Relaxed structures: amorphous SiO2/HfO2 with an oxide layer of 50% Mg and 50% Pm

Each slab has the added oxide between SiO2 below and HfO2 above. Learned potentials melted, quenched and relaxed it. DFT then relaxed only its middle, for up to 12 steps.

A slab (Hf24Mg4O106Pm4Si24), relaxed in r2SCAN:
162
Lattice="10.5 0 0 0 10.5 0 0 0 29" pbc="T T F"
O 5.676 0.878 5.308
O 5.989 3.707 5.44
O 4.788 8.552 5.524
O 7.83 5.786 5.715
O 5.156 6.067 6.071
Si 5.198 10.013 6.127
Si 5.959 2.256 6.19
Si 6.423 5.077 6.216
O -0.001 6.681 6.163
O 2.629 6.923 6.202
Si 4.192 7.309 6.43
O 2.158 2.069 6.584
O 1.403 4.589 6.58
Si 8.938 6.659 6.57
O 8.448 8.192 6.563
O 8.978 0.225 6.798
O 7.445 2.252 6.813
O 3.774 10.405 6.796
Si 1.363 6.176 6.903
O 10.113 2.678 7.106
O 6.44 9.789 7.148
O 4.737 2.256 7.29
Si 1.163 3.161 7.266
Si 3.377 1.341 7.38
Si 8.837 1.728 7.411
Si 8.029 9.513 7.356
O 6.666 4.734 7.81
O 4.245 7.67 8.028
O 8.926 6.031 8.081
O 1.363 6.406 8.531
O 6.693 7.176 8.651
O 1.645 3.34 8.822
Si 7.486 5.762 8.764
O 2.813 1.052 8.877
O 8.643 1.626 9.018
O 8.263 9.516 8.966
Si 5.213 7.354 9.268
Si 2.45 2.332 9.796
Si 8.579 0.259 10.003
O 4.803 5.98 10.061
Si 1.188 6.293 10.118
O 7.714 5.152 10.248
O 5.036 8.599 10.231
O 3.889 2.868 10.36
O 10.229 5.834 10.602
O 2.313 5.234 10.662
O 1.571 7.75 10.698
O 9.803 0.078 11.026
O 7.415 0.853 11.007
O 1.477 2.023 11.001
Mg 7.763 2.996 11.045
Si 3.757 5.641 11.271
O 5.065 0.262 11.533
Si 8.889 5.584 11.479
Si 4.781 9.165 11.735
Si 4.376 2.931 11.905
O 5.979 2.548 12.076
O 8.844 4.114 12.133
Si 2.303 7.987 12.137
O 3.189 9.336 12.117
O 3.54 6.894 12.226
Si 6.321 0.9 12.279
O 4.354 4.502 12.268
O 8.496 6.787 12.444
Si 1.699 2.127 12.601
Si 9.861 0.394 12.694
O 3.355 2.069 12.845
O 5.767 8.498 12.757
O 0.902 0.836 13.139
O 8.832 1.559 13.148
O 1.21 3.559 13.077
O 1.326 7.795 13.326
O 9.423 9.583 13.504
Mg 6.89 7.213 13.635
O 6.297 0.539 13.832
Mg 9.92 7.652 13.911
O 10.313 5.569 14.219
O 6.636 5.332 14.311
Si 1.016 4.494 14.421
Pm 8.521 4.03 14.455
O 2.384 5.234 14.762
Mg 1.968 7.176 15.12
Pm 8.164 0.091 15.206
Pm 4.681 5.1 15.32
O 7.547 8.175 15.25
Pm 4.461 0.496 15.477
O 0.367 3.393 15.463
O 3.879 7.368 15.46
O 0.325 8.154 15.636
O 7.84 2.3 15.687
O 3.885 2.535 15.824
O 6.102 0.889 16.975
O 3.009 9.806 16.967
O 5.675 6.455 17.065
O 9.068 6.745 17.243
Hf 7.309 7.81 17.216
O 8.931 4.136 17.293
O 5.65 9.055 17.323
O 8.822 9.41 17.257
Hf 0.272 3.097 17.447
O 5.555 3.826 17.406
O 2.121 4.317 17.436
Hf 3.975 7.878 17.366
O 1.985 7.195 17.463
Hf 0.078 8.027 17.513
Hf 7.359 2.665 17.593
O 9.458 1.596 17.772
Hf 3.563 2.883 17.77
O 1.758 1.734 17.895
Hf 2.389 0.008 18.756
Hf 5.713 -0.001 18.78
Hf 8.946 0.06 18.926
O 4.055 1.278 18.919
Hf 5.643 5.325 18.868
Hf 9.011 5.445 18.881
Hf 2.044 5.657 18.928
O 3.929 6.521 18.939
O 7.285 6.551 19.011
O 0.437 9.609 18.991
O 7.31 1.288 19.121
O 0.232 6.623 19.152
O 0.29 4.045 19.286
O 7.358 4.015 19.334
O 3.921 9.231 19.337
O 7.358 9.245 19.343
O 3.866 4.069 19.395
O 2.123 5.187 20.985
O 5.62 5.19 20.985
O 9.114 5.191 20.986
O 2.122 10.437 20.986
O 5.622 10.44 20.986
O 9.114 10.442 20.987
O 2.126 2.661 21.177
O 5.627 2.663 21.183
O 9.126 2.665 21.183
O 2.127 7.911 21.178
O 5.627 7.914 21.183
O 9.125 7.915 21.183
Hf 0.376 3.777 21.469
Hf 3.876 3.778 21.47
Hf 7.375 3.781 21.472
Hf 0.377 9.027 21.47
Hf 3.877 9.028 21.471
Hf 7.375 9.031 21.474
Hf 2.126 1.192 22.569
Hf 5.626 1.193 22.572
Hf 9.125 1.195 22.572
Hf 2.127 6.441 22.568
Hf 5.626 6.441 22.571
Hf 9.125 6.444 22.571
O 0.373 5.148 22.937
O 3.876 5.147 22.941
O 7.371 5.151 22.944
O 0.373 10.398 22.939
O 3.877 10.398 22.942
O 7.371 10.402 22.947
O 0.379 2.339 22.996
O 3.874 2.34 22.997
O 7.377 2.343 22.998
O 0.379 7.589 22.995
O 3.876 7.589 22.997
O 7.377 7.592 22.998

A slab (Hf24Mg4O106Pm4Si24), relaxed in r2SCAN:
162
Lattice="10.5 0 0 0 10.5 0 0 0 29" pbc="T T F"
O 8.543 4.627 5.444
O 1.223 1.496 5.475
O 0.797 4.043 5.468
O 10.306 6.548 5.466
O 5.775 4.204 5.705
O 3.434 2.932 5.76
O 0.224 9.252 5.804
Si 10.056 5 5.949
Si 1.808 2.898 6.084
Si 1.114 0.074 6.257
Si 7.151 4.893 6.268
O 6.842 6.506 6.3
O 2.092 7.518 6.296
Si 0.482 7.724 6.348
O 2.669 10.062 6.31
O 4.549 8.046 6.606
Si 4.738 3.371 6.662
Si 3.081 8.616 6.944
Si 5.918 7.465 7.237
O 5.706 2.26 7.433
O 0.391 0.531 7.625
O 10.038 4.964 7.58
O 1.788 3.089 7.722
O 7.397 4.171 7.715
O 6.677 8.809 7.719
O 8.363 1.619 7.81
O 4.088 4.281 7.859
O 0.072 7.45 7.924
Si 7.131 2.637 8.199
Si 9.507 0.617 8.432
O 5.611 6.534 8.53
O 2.691 8.867 8.509
O 8.942 9.605 8.537
Si 2.647 4.184 8.594
O 1.87 5.605 8.584
Si 0.286 5.98 8.604
Si 7.537 9.067 9.065
O 9.958 1.27 9.838
O 7.077 2.757 9.829
O 4.51 9.871 9.933
Si 6.241 6.646 10.019
O 7.475 7.718 9.964
Si 2.949 9.505 9.951
O 6.983 10.29 10.002
O 2.785 3.63 10.135
O 10.213 5.858 10.088
O 1.937 0.218 10.152
O 6.816 5.263 10.507
Si 0.467 0.472 10.813
Si 5.655 10.424 10.91
Si 7.329 3.833 11.027
O 5.13 7.14 11.092
O 2.818 5.936 11.193
O 2.802 8.491 11.229
O 10.258 9.602 11.22
O 5.188 1.352 11.431
O 8.893 3.995 11.42
Si 2.485 4.402 11.536
Si 10.035 5.147 11.55
Si 3.645 7.195 11.719
O 0.789 1.495 12.034
O 0.929 4.372 11.962
O 5.862 9.539 12.281
O 6.49 3.518 12.384
O 9.697 6.291 12.617
O 3.478 3.978 12.811
Hf 5 2.428 13.043
Pm 10.031 8.459 13.005
O 3.646 7.134 13.342
Si 1.475 1.056 13.414
O 3.127 1.301 13.562
O 1.294 9.949 13.556
Si 6.453 9.801 13.774
O 7.903 9.017 13.944
O 6.452 0.907 14.058
Mg 3.681 5.432 14.302
O 0.816 2.06 14.542
Pm 3.005 8.958 14.743
O 0.953 7.612 14.873
O 5.502 9.007 14.86
O 5.015 2.866 15.08
Pm 7.077 7.22 15.276
O 5.255 5.802 15.505
O 9.45 5.793 15.537
O 1.813 5.191 15.55
Si 0.532 6.262 15.607
Mg 6.694 2.011 15.746
Pm 2.873 2.31 15.654
Mg 9.991 2.491 15.842
O 2.105 0.179 15.91
O 8.186 3.297 16.33
O 7.655 8.533 17.1
O 7.076 0.865 17.296
O 10.266 1.159 17.324
O 0.273 3.75 17.295
O 0.458 6.429 17.312
O 3.596 9.034 17.327
O 3.575 3.837 17.354
Hf 8.939 4.848 17.419
Hf 5.185 5.171 17.395
O 7.163 5.939 17.365
O 3.529 6.343 17.537
O 0.139 9.11 17.534
O 3.7 1.164 17.577
Hf 1.936 4.981 17.831
Hf 8.873 10.06 17.806
Hf 1.931 10.177 17.773
Mg 5.249 10.275 17.793
O 5.717 3.451 18.516
Hf 7.195 2.14 18.949
Hf 0.135 2.346 18.949
Hf 7.225 7.473 18.89
Hf 3.839 2.47 18.987
O 8.81 3.43 18.98
Hf 0.188 7.637 19.005
Hf 3.774 7.727 18.956
O 5.591 8.699 18.959
O 1.932 3.423 19.182
O 9.013 6.154 19.228
O 5.412 6.173 19.308
O 1.962 8.662 19.259
O 8.861 8.722 19.331
O 1.729 0.928 19.378
O 8.86 0.873 19.424
O 5.433 1.047 19.47
O 1.787 6.145 19.469
O 0.142 2.078 21.064
O 3.649 2.074 21.058
O 7.154 2.074 21.059
O 0.152 7.33 21.072
O 3.658 7.329 21.064
O 7.153 7.327 21.067
O 3.653 4.801 21.249
O 0.149 4.804 21.262
O 7.152 4.799 21.258
O 0.147 10.049 21.264
O 3.648 10.049 21.258
O 7.152 10.046 21.26
Hf 1.898 0.666 21.547
Hf 5.401 0.663 21.541
Hf 8.898 0.666 21.548
Hf 1.903 5.92 21.548
Hf 5.402 5.918 21.546
Hf 8.9 5.919 21.554
Hf 0.148 3.331 22.648
Hf 3.651 3.331 22.64
Hf 7.149 3.327 22.645
Hf 0.149 8.582 22.658
Hf 3.651 8.58 22.651
Hf 7.15 8.579 22.654
O 1.898 2.039 23.015
O 5.401 2.035 23.01
O 8.896 2.036 23.021
O 1.909 7.288 23.023
O 5.401 7.285 23.024
O 8.899 7.287 23.03
O 1.903 4.479 23.07
O 5.397 4.477 23.071
O 8.898 4.478 23.078
O 1.899 9.731 23.078
O 5.4 9.729 23.074
O 8.898 9.73 23.082

A slab (Hf24Mg4O106Pm4Si24), relaxed in r2SCAN:
162
Lattice="10.5 0 0 0 10.5 0 0 0 29" pbc="T T F"
O 4.267 8.167 5.338
O 5.078 5.465 5.392
O 4.216 2.88 5.467
O 3.462 0.288 5.581
O 9.48 2.924 5.778
O 6.843 3.628 5.831
O 1.594 2.156 5.861
Si 5.203 6.975 6.017
O 1.657 8.867 5.977
Si 3.172 1.799 6.138
Si 5.261 3.991 6.092
O 6.788 7.422 6.12
Si 3.259 9.254 6.089
O 10.28 0.239 6.214
O 8.656 5.58 6.301
O 9.494 8.159 6.35
Si 0.085 1.847 6.41
Si 8.335 3.964 6.405
Si 0.212 9.227 6.701
Si 8.275 7.118 6.782
O 4.516 6.729 7.457
O 3.427 1.845 7.749
O 4.916 3.97 7.704
O 3.715 9.208 7.659
O 0.013 2.103 8.011
O 8.313 3.641 7.986
O 0.502 9.185 8.319
O 8.092 7.309 8.402
Si 3.869 7.798 8.457
Si 4.4 2.756 8.677
Si 9.313 2.744 8.879
O 2.362 7.375 8.885
O 5.733 1.923 9.072
O 10.362 6.708 9.533
O 8.234 1.566 9.625
Si 8.927 7.466 9.781
O 4.791 8.035 9.79
Si 0.252 9.605 9.861
Si 6.712 1.229 10.112
O 3.952 3.399 10.081
O 9.972 3.451 10.142
Si 1.327 7.119 10.083
O 9.229 9.072 10.122
O 3.51 10.142 10.295
O 6.259 10.174 10.282
O 0.94 0.525 10.396
O 1.178 8.599 10.726
Si 4.898 9.367 10.736
O 8.184 6.756 11.002
Si 2.399 0.378 11.192
O 1.733 6.188 11.339
O 6.024 1.984 11.475
Si 4.464 2.725 11.486
O 3.246 1.667 11.704
Pm 10.269 3.386 12.316
Si 7.552 6.118 12.358
O 5.971 6.46 12.387
O 4.816 9.229 12.36
O 4.829 3.757 12.628
O 8.014 4.57 12.611
O 2.051 10.187 12.629
Si 1.29 6.45 12.916
Mg 6.836 3.073 13.048
O 8.585 1.915 13.142
O 7.708 9.83 13.08
Mg 4.423 5.569 13.226
O 0.104 5.433 13.284
O 0.669 7.943 13.254
O 1.84 3.3 13.402
O 2.681 6.37 13.738
O 8.095 6.909 13.699
Si 1.011 9.457 13.692
Si 8.608 0.408 13.805
Pm 6.311 8.328 13.924
Mg 3.799 10.185 13.86
O 10.207 10.391 13.887
O 3.455 1.442 14.55
Si 2.766 2.913 14.645
O 2.061 9.388 14.947
O 5.29 6.098 15.041
O 6.567 3.575 15.135
O 3.924 3.996 15.145
Pm 9.05 5.435 15.108
O 7.958 0.609 15.313
O 4.966 9.526 15.441
Si 5.341 4.605 15.686
O 9.355 3.199 15.861
Pm 2.367 7.102 15.94
Mg 2.37 0.644 16.003
O 1.809 2.734 15.981
O 0.27 6.396 16.059
Hf 7.729 2.264 16.34
O 0.704 0.557 16.886
Hf 0.307 2.596 17.25
O 5.644 4.815 17.255
Hf 4.963 9.735 17.43
O 3.561 0.679 17.519
O 8.522 5.38 17.458
O 3.077 5.466 17.599
O 3.649 8.099 17.667
O 1.031 8.217 17.743
O 9.091 1.286 17.791
O 9.005 8.223 17.827
O 6.164 8.073 17.918
O 0.511 4.523 18.052
Hf 10.294 6.464 18.066
O 7.019 2.861 18.165
Hf 4.9 6.432 18.213
Hf 10.297 9.866 18.15
O 6.447 0.233 18.338
O 1.351 2.466 18.975
Hf 7.707 4.633 19.105
Hf 2.223 4.608 19.215
Hf 2.822 1.182 19.343
Hf 7.792 1.298 19.342
Hf 7.666 7.991 19.28
Hf 2.373 8.231 19.353
O 6.459 6.183 19.502
O 1.269 10.055 19.478
O 1.232 6.453 19.553
O 8.815 9.934 19.745
O 3.692 2.993 19.78
O 8.962 6.427 19.762
O 3.756 6.503 19.839
O 3.845 9.819 19.776
O 8.849 3.054 19.856
O 2.525 1.194 21.437
O 7.775 1.191 21.438
O 2.525 4.692 21.439
O 7.772 4.693 21.439
O 2.525 8.193 21.436
O 7.775 8.189 21.436
O 5.053 1.193 21.638
O 10.305 1.19 21.637
O 5.053 4.696 21.637
O 10.303 4.688 21.638
O 5.054 8.194 21.635
O 10.303 8.191 21.635
Hf 3.942 2.944 21.922
Hf 9.192 2.939 21.923
Hf 3.942 6.445 21.922
Hf 9.192 6.44 21.922
Hf 3.942 9.942 21.922
Hf 9.193 9.941 21.922
Hf 1.281 1.189 23.025
Hf 6.528 1.192 23.024
Hf 1.279 4.688 23.025
Hf 6.527 4.693 23.026
Hf 1.278 8.189 23.023
Hf 6.53 8.191 23.024
O 0.135 2.938 23.45
O 2.576 2.94 23.395
O 7.823 2.941 23.394
O 0.136 6.439 23.447
O 2.576 6.443 23.396
O 5.385 6.445 23.449
O 7.827 6.444 23.396
O 0.135 9.939 23.449
O 2.576 9.941 23.395
O 5.384 9.942 23.449
O 7.825 9.944 23.394
O 5.382 2.945 23.45

A slab (Hf24Mg4O106Pm4Si24), relaxed in r2SCAN:
162
Lattice="10.5 0 0 0 10.5 0 0 0 28" pbc="T T F"
O 6.141 0.869 5.007
O 4.824 8.987 5.128
O 6.362 3.542 5.234
O 5.346 5.989 5.185
O 8.602 1.873 5.294
O 3.577 0.885 5.627
Si 7.016 2.098 5.634
Si 4.957 0.007 5.735
O 0.947 1.643 5.768
O 10.083 3.88 5.757
O 9.335 6.486 5.818
Si 5.143 7.518 5.795
O 1.465 5.712 5.861
Si 9.977 2.309 6.103
Si 5.979 4.816 6.163
Si 10.425 5.354 6.313
O 6.708 7.78 6.275
Si 2.174 0.802 6.448
O 1.809 9.721 6.42
Si 7.979 6.825 6.693
O 3.753 7.246 6.658
O 7.331 5.355 6.883
Si 2.366 6.455 7.012
O 6.782 2.084 7.247
O 5.356 10.391 7.333
O 5.014 4.557 7.444
O 9.706 1.882 7.649
O 1.222 7.476 7.557
Si 1.21 9.049 7.767
O 10.347 5.186 7.929
O 2.41 1.189 8.044
O 8.545 7.534 8.013
O 10.334 9.829 8.043
Si 6.513 0.741 8.104
O 2.702 5.34 8.139
O 7.905 10.429 8.122
Si 9.359 0.531 8.483
Si 4.13 4.897 8.76
O 2.025 9.389 9.131
Si 2.45 0.413 9.465
Si 10.029 5.045 9.53
O 6.135 1.21 9.562
Si 8.163 7.365 9.591
O 6.557 7.688 9.65
O 4.009 3.562 9.706
O 4.7 6.003 9.746
O 10.15 3.442 9.846
O 8.599 5.777 9.831
O 9.38 0.968 10.068
O 3.853 0.197 10.189
O 1.417 1.288 10.396
Si 0.012 2.103 10.642
Si 5.355 7.189 10.629
O 8.867 8.369 10.611
O 0.497 5.667 10.738
Si 5.263 0.642 10.79
O 4.222 8.171 11.105
Mg 8.248 10.085 11.127
Si 4.721 3.471 11.186
O 6.186 3.991 11.259
O 4.835 1.882 11.733
O 6.348 10.358 11.694
O 6.182 6.7 11.989
O 10.46 2.311 12.231
O 3.663 3.988 12.308
Si 0.017 5.78 12.297
O 9.122 5.027 12.572
Mg 7.12 4.794 12.678
O 9.445 10.371 12.691
Mg 3.308 8.293 12.756
O 0.041 7.289 12.859
O 0.939 4.926 13.44
O 1.892 9.604 13.422
Hf 0.812 0.914 13.512
Si 6.182 7.253 13.55
Pm 6.413 1.352 13.636
Hf 9.39 8.68 13.624
O 2.407 2.091 13.716
O 7.761 3.08 13.676
Si 3.556 3.233 13.763
O 7.544 8.13 13.774
O 4.928 8.189 13.95
Hf 9.527 3.625 14.158
O 6.29 5.828 14.306
O 4.952 2.793 14.398
O 2.367 6.962 14.361
Si 1.905 5.437 14.716
O 3.233 4.516 14.764
O 10.304 1.863 14.893
O 10.397 9.518 15.157
Hf 1.755 8.65 15.302
O 6.348 0.052 15.419
O 9.117 4.902 15.535
Mg 5.096 8.986 15.777
O 3.196 9.765 15.944
O 1.181 5.106 16.099
Pm 5.271 5.139 16.28
O 4.848 7.256 16.847
O 1.043 7.572 16.851
O 8.154 2.079 17.003
Hf 9.986 5.956 16.994
O 8.562 7.3 16.982
Pm 9.97 0.628 17.136
O 1.623 1.497 17.15
O 4.848 1.879 17.194
Hf 6.597 0.744 17.282
Hf 3.31 0.558 17.614
O 5.186 9.816 17.787
O 7.966 9.956 17.84
O 3.643 4.312 17.925
O 6.526 4.224 18.096
O 9.818 4.424 18.246
Pm 1.489 3.362 18.476
O 10.334 9.445 18.619
Hf 8.316 3.157 18.707
Hf 4.719 8.062 18.698
Hf 8.49 8.266 18.692
O 2.875 9.476 18.736
Hf 4.926 3.14 18.8
Hf 1.342 8.172 18.803
O 9.963 1.932 19.12
O 6.639 1.811 19.225
O 10.147 6.921 19.169
O 6.601 7.416 19.209
O 3.231 1.86 19.255
O 3.067 6.971 19.251
O 1.354 3.021 20.874
O 4.848 3.023 20.872
O 8.355 3.02 20.871
O 1.353 8.27 20.869
O 4.848 8.273 20.869
O 8.355 8.271 20.866
O 1.357 0.494 21.064
O 4.856 0.498 21.063
O 8.357 0.495 21.065
O 1.358 5.742 21.065
O 4.855 5.746 21.064
O 8.357 5.744 21.059
Hf 3.105 1.615 21.357
Hf 6.607 1.613 21.355
Hf 10.108 1.612 21.357
Hf 3.106 6.863 21.355
Hf 6.608 6.862 21.35
Hf 10.108 6.861 21.352
Hf 1.357 4.277 22.458
Hf 4.856 4.28 22.455
Hf 8.358 4.279 22.452
Hf 1.356 9.525 22.454
Hf 4.855 9.529 22.453
Hf 8.357 9.525 22.452
O 3.105 2.987 22.828
O 6.605 2.988 22.823
O 10.107 2.985 22.827
O 3.103 8.237 22.825
O 6.606 8.236 22.818
O 10.105 8.234 22.821
O 3.107 0.178 22.883
O 6.606 0.176 22.882
O 10.107 0.175 22.883
O 3.108 5.429 22.885
O 6.609 5.428 22.879
O 10.105 5.428 22.881

A slab (Hf24Mg4O106Pm4Si24), relaxed in r2SCAN:
162
Lattice="10.5 0 0 0 10.5 0 0 0 29" pbc="T T F"
O 1.266 4.502 5.375
O 0.423 7.21 5.484
O 9.204 5.132 5.552
O 2.024 1.841 5.701
O 6.231 4.824 5.74
O 7.524 7.031 5.809
O 1.295 9.807 5.769
Si 0.225 5.643 5.94
O 9.134 9.117 5.924
O 6.347 9.361 5.89
O 3.734 3.728 6.084
Si 7.704 5.474 6.147
Si 2.143 3.384 6.205
Si 0.193 8.676 6.209
O 3.873 10.435 6.293
Si 2.305 0.413 6.434
Si 7.675 8.526 6.371
Si 4.957 4.532 6.769
Si 5.14 9.681 6.966
O 4.251 5.845 7.407
O 0.579 5.734 7.534
O 1.551 3.405 7.746
O 7.866 5.01 7.696
O 4.654 8.32 7.705
O 0.396 8.59 7.8
O 2.048 0.667 8.018
O 5.615 3.677 7.986
O 7.579 8.41 7.996
O 5.914 10.472 8.167
O 7.849 2.363 8.435
Si 7.139 3.821 8.515
Si 4.088 7.032 8.495
Si 1.022 4.642 8.658
O 2.556 7.418 8.845
Si 7.001 9.549 8.991
Si 1.189 8.236 9.149
O 8.276 10.425 9.338
Si 1.291 0.794 9.4
O 10.29 1.394 9.359
Si 8.669 1.454 9.557
O 2.158 5.046 9.794
O 10.464 4.269 9.878
O 4.88 6.725 9.863
O 7.25 4.299 10.047
O 1.43 9.724 9.974
O 0.218 7.427 10.121
O 2.178 1.756 10.328
O 6.351 8.869 10.261
Si 1.078 4.816 11.039
O 8.432 6.572 10.966
O 8.229 1.723 11.103
Si 7.515 5.278 11.285
Si 4.785 6.583 11.483
O 4.848 0.018 11.627
Si 9.855 7.197 11.646
Si 5.924 9.324 11.718
Si 2.261 2.165 11.887
O 5.977 5.53 11.879
O 0.464 5.937 11.985
O 3.307 6.463 12.023
O 10.041 8.803 12.049
O 1.596 3.653 12.102
Mg 1.3 9.587 12.073
O 3.823 2.358 12.342
O 5.367 7.952 12.386
Si 7.735 1.083 12.518
O 8.193 4.488 12.545
O 7.229 9.979 12.463
O 1.557 0.994 12.728
Si 4.79 1.128 12.83
O 6.301 1.846 12.909
O 9.191 6.945 13.183
O 8.905 1.009 13.597
Mg 3.451 7.561 13.699
O 2.092 8.931 13.663
Si 8.77 5.467 13.83
O 4.328 0.399 14.135
Pm 9.176 9.112 14.166
Pm 5.856 4.009 14.353
O 10.036 4.68 14.402
O 4.287 5.725 14.503
Mg 9.537 2.718 14.563
Pm 2.228 4.452 14.667
O 7.399 5.718 14.686
Pm 2.229 0.261 14.981
Mg 5.949 7.041 14.956
O 3.878 2.963 15.234
O 0.859 2.506 15.303
O 7.702 2.978 15.271
O 4.394 8.274 15.299
O 7.446 8.405 15.452
O 0.253 9.28 15.809
O 5.823 4.076 16.926
O 2.291 4.138 16.993
O 5.864 6.7 17.038
O 2.237 6.765 16.968
O 9.383 1.593 17.108
O 9.438 4.137 17.115
Hf 4.063 7.891 17.137
O 2.386 1.516 17.17
O 5.885 1.578 17.152
Hf 4.143 2.83 17.205
Hf 7.641 2.959 17.211
Hf 0.597 2.906 17.318
O 9.368 7.131 17.279
Hf 0.712 8.139 17.338
Hf 7.44 8.014 17.38
O 2.64 9.313 17.459
O 5.487 9.105 17.96
O 7.887 9.739 18.278
Hf 2.335 5.447 18.634
Hf 5.821 5.375 18.619
Hf 9.382 5.512 18.627
Hf 2.246 0.308 18.711
Hf 6.016 0.353 18.673
Hf 9.387 0.445 18.708
O 0.433 9.636 18.677
O 4.083 4.207 18.796
O 7.593 4.372 18.774
O 0.635 4.346 18.904
O 4.126 1.258 19.092
O 0.656 1.65 19.117
O 4.068 6.782 19.059
O 7.542 6.844 19.135
O 0.69 6.863 19.125
O 7.652 1.634 19.156
O 2.368 0.409 20.789
O 5.874 0.406 20.795
O 9.365 0.409 20.793
O 2.373 5.663 20.79
O 5.877 5.655 20.793
O 9.373 5.658 20.79
O 2.373 2.933 20.991
O 5.874 2.93 20.998
O 9.371 2.934 20.993
O 2.371 8.185 20.975
O 5.87 8.179 20.983
O 9.368 8.183 20.979
Hf 0.62 1.819 21.279
Hf 4.121 1.819 21.285
Hf 7.622 1.816 21.286
Hf 0.62 7.068 21.267
Hf 4.119 7.066 21.273
Hf 7.62 7.064 21.273
Hf 2.373 4.405 22.375
Hf 5.875 4.401 22.38
Hf 9.375 4.404 22.377
Hf 2.369 9.649 22.369
Hf 5.871 9.647 22.373
Hf 9.369 9.648 22.372
O 0.616 0.438 22.744
O 4.116 0.437 22.747
O 0.622 5.694 22.741
O 4.12 5.692 22.745
O 7.625 5.692 22.748
O 7.619 0.436 22.753
O 0.624 3.253 22.806
O 4.123 3.253 22.812
O 7.625 3.251 22.814
O 0.621 8.498 22.795
O 4.118 8.497 22.799
O 7.62 8.495 22.8

A slab (Hf24Mg4O106Pm4Si24), relaxed in r2SCAN:
162
Lattice="10.5 0 0 0 10.5 0 0 0 29" pbc="T T F"
O 4.432 2.27 5.299
O 1.666 3.479 5.416
O 6.175 0.134 5.584
O 9.395 3.806 5.643
O 7.003 2.709 5.717
Si 5.783 1.675 6.026
Si 3.135 2.977 6.032
O 8.606 9.774 5.968
O 6.801 7.912 6.241
O 7.207 5.324 6.259
O 0.163 8.031 6.291
Si 0.353 3.848 6.367
Si 7.929 3.869 6.37
Si 7.053 9.508 6.411
O 0.58 0.2 6.525
O 3.737 4.37 6.597
O 2.503 6.864 6.744
Si 10.016 9.482 6.708
O 2.725 1.775 7.038
O 0.433 5.36 6.984
Si 6.63 6.561 7.146
Si 0.928 6.899 7.197
Si 3.577 5.791 7.343
O 5.041 6.431 7.435
Si 1.262 1.297 7.527
O 0.365 2.667 7.514
O 5.627 1.62 7.661
O 8.175 3.65 7.956
O 6.676 9.743 7.984
O 9.646 9.429 8.276
O 7.392 6.573 8.591
Si 6.426 0.661 8.718
O 2.892 5.455 8.774
O 0.65 7.372 8.752
Mg 3.692 1.194 8.931
O 1.536 0.612 8.956
O 7.923 1.244 8.981
O 3.757 3.005 9.142
Si 8.146 2.864 9.374
Si 10.191 8.47 9.484
O 5.311 0.474 9.868
Si 3.477 4.348 9.89
O 6.674 3.256 9.961
Si 7.5 6.998 10.157
O 9.31 3.332 10.33
O 8.985 7.696 10.271
Si 1.547 0.149 10.541
O 4.848 4.938 10.629
O 0.514 9.386 10.568
O 3.13 10.395 10.609
O 6.366 7.927 10.818
O 2.333 3.995 11.021
O 7.492 5.57 11.008
Si 6.283 4.333 11.093
O 1.173 1.537 11.293
Si 4.67 0.474 11.494
Mg 9.448 4.849 11.526
O 3.779 1.848 11.915
Si 2.333 2.614 11.894
O 6.081 1.05 12.14
O 4.726 9.496 12.223
Si 5.661 8.186 12.303
O 6.55 3.653 12.522
O 4.774 6.924 12.734
O 2.17 6.373 13.144
O 10.089 6.823 13.054
Si 6.687 2.122 13.189
O 9.648 4.033 13.215
O 0.192 0.055 13.401
O 8.225 1.729 13.401
O 1.776 2.785 13.372
O 3.987 4.464 13.403
O 6.87 8.473 13.363
Hf 10.216 1.949 13.468
Si 3.71 6.035 13.619
Mg 9.891 8.844 13.584
Si 0.918 6.846 14.052
O 5.86 2.09 14.595
O 7.435 6.189 14.55
Hf 3.664 2.984 14.742
Hf 9.134 5.183 14.706
O 1.027 8.32 14.706
Si 7.384 7.786 14.79
O 3.358 1.008 14.903
O 3.722 6.471 15.162
O 8.843 8.374 15.161
O 0.032 1.888 15.347
O 0.37 5.954 15.345
Pm 1.522 10.461 15.609
Pm 5.133 10.361 15.788
O 2.249 3.814 15.881
O 6.374 8.302 15.941
O 8.837 3.904 16.136
O 4.804 4.01 16.147
O 3.343 9.249 16.426
Hf 3.316 5.244 16.688
Pm 6.719 3.112 16.982
Hf 10.333 2.747 17.172
Pm 10.226 7.651 17.238
O 5.305 1.335 17.458
O 1.327 1.435 17.541
O 8.258 6.56 17.548
O 1.909 6.646 17.616
O 8.652 1.759 17.72
O 4.828 6.698 17.757
Hf 6.778 7.858 17.96
O 1.124 9.309 18.011
Hf 3.288 8.258 18.136
O 5.324 9.282 18.287
O 8.27 9.237 18.364
O 0.285 4.211 18.459
O 3.329 4.556 18.69
O 6.6 4.383 18.841
Hf 1.583 0.424 19.237
Hf 8.455 0.491 19.249
Hf 4.847 0.527 19.257
Hf 1.483 5.537 19.33
Hf 5.019 5.456 19.368
Mg 8.367 5.641 19.357
O 3.212 9.686 19.502
O 10.305 6.684 19.637
O 10.252 1.226 19.799
O 6.713 1.294 19.789
O 3.214 1.642 19.761
O 6.647 6.888 19.776
O 3.217 6.856 19.856
O 1.479 0.32 21.426
O 4.98 0.324 21.426
O 8.486 0.319 21.426
O 1.478 5.57 21.427
O 4.976 5.572 21.425
O 8.486 5.571 21.426
O 1.478 2.848 21.622
O 8.476 2.848 21.624
O 4.975 2.851 21.619
O 1.475 8.098 21.625
O 4.974 8.1 21.622
O 8.472 8.097 21.624
Hf 3.226 1.736 21.909
Hf 6.724 1.738 21.91
Hf 10.227 1.735 21.909
Hf 3.224 6.987 21.911
Hf 6.723 6.987 21.912
Hf 10.224 6.985 21.912
Hf 1.478 4.321 23.011
Hf 4.975 4.322 23.009
Hf 8.479 4.322 23.01
Hf 1.476 9.572 23.011
Hf 4.975 9.573 23.011
Hf 8.476 9.571 23.011
O 3.225 0.367 23.382
O 6.727 0.367 23.381
O 10.227 0.365 23.384
O 3.228 3.176 23.436
O 6.724 3.177 23.435
O 10.227 3.175 23.433
O 3.225 5.618 23.384
O 6.727 5.616 23.381
O 10.228 5.616 23.386
O 3.226 8.427 23.436
O 6.721 8.425 23.439
O 10.223 8.425 23.436
